Relaxed structures: Si0.125Ge0.875/Si0.96875Ge0.03125 on Ge(110)

Each layer is strained to the substrate's lattice, and an alloy is one quasirandom cell.

A superlattice of the two layers (Ge58Si70), relaxed in r2SCAN:
128
Lattice="7.9903 0 0 0 11.3 0 0 0 31.0006" pbc="T T T"
Ge 3.992 0.02 0.948
Ge 0.003 5.668 0.946
Si 0.003 0.052 0.995
Ge 1.988 4.209 0.965
Ge 6.003 4.209 0.964
Ge 3.992 5.634 0.991
Ge 1.959 9.915 0.965
Ge 6.031 9.914 0.964
Si 0.01 1.388 2.954
Ge 3.984 1.409 2.964
Ge 1.962 2.819 2.991
Ge 6.026 2.784 2.964
Ge 0.012 7.058 2.963
Ge 3.984 7.063 2.972
Ge 1.994 8.508 2.984
Ge 5.997 8.472 2.957
Si 1.989 4.225 4.949
Ge 6.001 4.224 4.944
Ge 0.029 5.623 4.947
Si 1.992 9.891 4.948
Ge 5.997 9.891 4.944
Ge 0.028 11.293 4.924
Ge 3.966 11.272 4.946
Ge 3.966 5.619 4.953
Ge 3.984 1.412 6.927
Ge 1.99 2.838 6.914
Ge 5.998 2.807 6.935
Ge 0.01 7.062 6.928
Ge 3.986 7.069 6.937
Ge 1.989 8.507 6.916
Ge 6.002 8.477 6.936
Ge 0.008 1.388 6.953
Si 0.005 0.024 8.944
Ge 3.99 0.003 8.925
Ge 1.993 4.23 8.93
Ge 5.997 4.229 8.929
Ge 3.99 5.647 8.93
Ge 0.006 5.654 8.926
Ge 1.965 9.917 8.929
Ge 6.025 9.916 8.929
Si 0.009 1.386 10.882
Ge 3.986 1.41 10.922
Ge 1.964 2.811 10.933
Ge 6.026 2.782 10.911
Ge 0.01 7.062 10.925
Ge 3.986 7.069 10.915
Ge 1.994 8.502 10.935
Ge 5.998 8.472 10.914
Ge 0.029 0.001 12.859
Si 1.99 4.217 12.892
Ge 6.001 4.217 12.895
Ge 0.03 5.624 12.906
Ge 3.967 5.614 12.886
Si 1.992 9.889 12.897
Ge 5.999 9.889 12.901
Ge 3.967 11.276 12.906
Ge 0.011 1.395 14.887
Ge 3.984 1.395 14.907
Ge 5.993 2.825 14.908
Ge 1.997 2.861 14.881
Ge 0.011 7.044 14.906
Ge 3.985 7.041 14.887
Ge 1.996 8.511 14.875
Ge 5.995 8.476 14.902
Si 1.999 4.271 16.84
Si 5.992 4.27 16.84
Si 0.003 5.621 16.85
Si 3.993 5.624 16.837
Si 1.999 9.915 16.84
Si 5.991 9.914 16.84
Si 0.003 11.265 16.833
Si 3.993 11.268 16.849
Si 3.996 1.433 18.712
Si 7.989 1.434 18.697
Si 1.996 2.802 18.702
Si 5.994 2.806 18.706
Si 3.996 7.083 18.703
Si 7.989 7.085 18.714
Si 1.997 8.454 18.709
Si 5.993 8.458 18.713
Si 1.994 4.249 20.588
Si 5.996 4.249 20.592
Si 0 5.636 20.597
Si 3.995 5.614 20.565
Si 1.993 9.914 20.588
Si 5.998 9.914 20.592
Si 0 11.296 20.588
Si 3.995 11.287 20.598
Si 0 1.431 22.487
Si 3.995 1.431 22.486
Si 1.998 2.812 22.484
Si 5.992 2.811 22.486
Si 0 7.083 22.485
Ge 3.995 7.086 22.481
Si 1.97 8.485 22.483
Si 6.02 8.485 22.485
Si 1.995 4.251 24.377
Si 5.996 4.251 24.377
Si 0 5.638 24.373
Si 3.995 5.616 24.397
Si 1.993 9.912 24.38
Si 5.997 9.912 24.38
Si 0 11.294 24.386
Si 3.995 11.287 24.374
Si 0 1.435 26.275
Si 3.995 1.431 26.262
Si 1.995 2.809 26.266
Si 5.995 2.808 26.264
Si 0 7.081 26.261
Si 3.995 7.075 26.266
Si 1.998 8.459 26.264
Si 5.993 8.458 26.263
Si 5.997 4.255 28.148
Si 0 5.634 28.145
Si 3.995 5.617 28.137
Si 1.994 9.915 28.146
Si 5.997 9.916 28.142
Si 3.995 11.283 28.146
Si 1.993 4.255 28.152
Si 0 11.286 28.158
Si 3.996 1.447 30.009
Si 1.993 2.787 30.02
Si 5.997 2.792 30.016
Ge 3.997 7.111 30.033
Si 7.989 7.102 30.009
Si 1.964 8.479 30.027
Si 6.027 8.483 30.023
Si 7.989 1.426 30.053
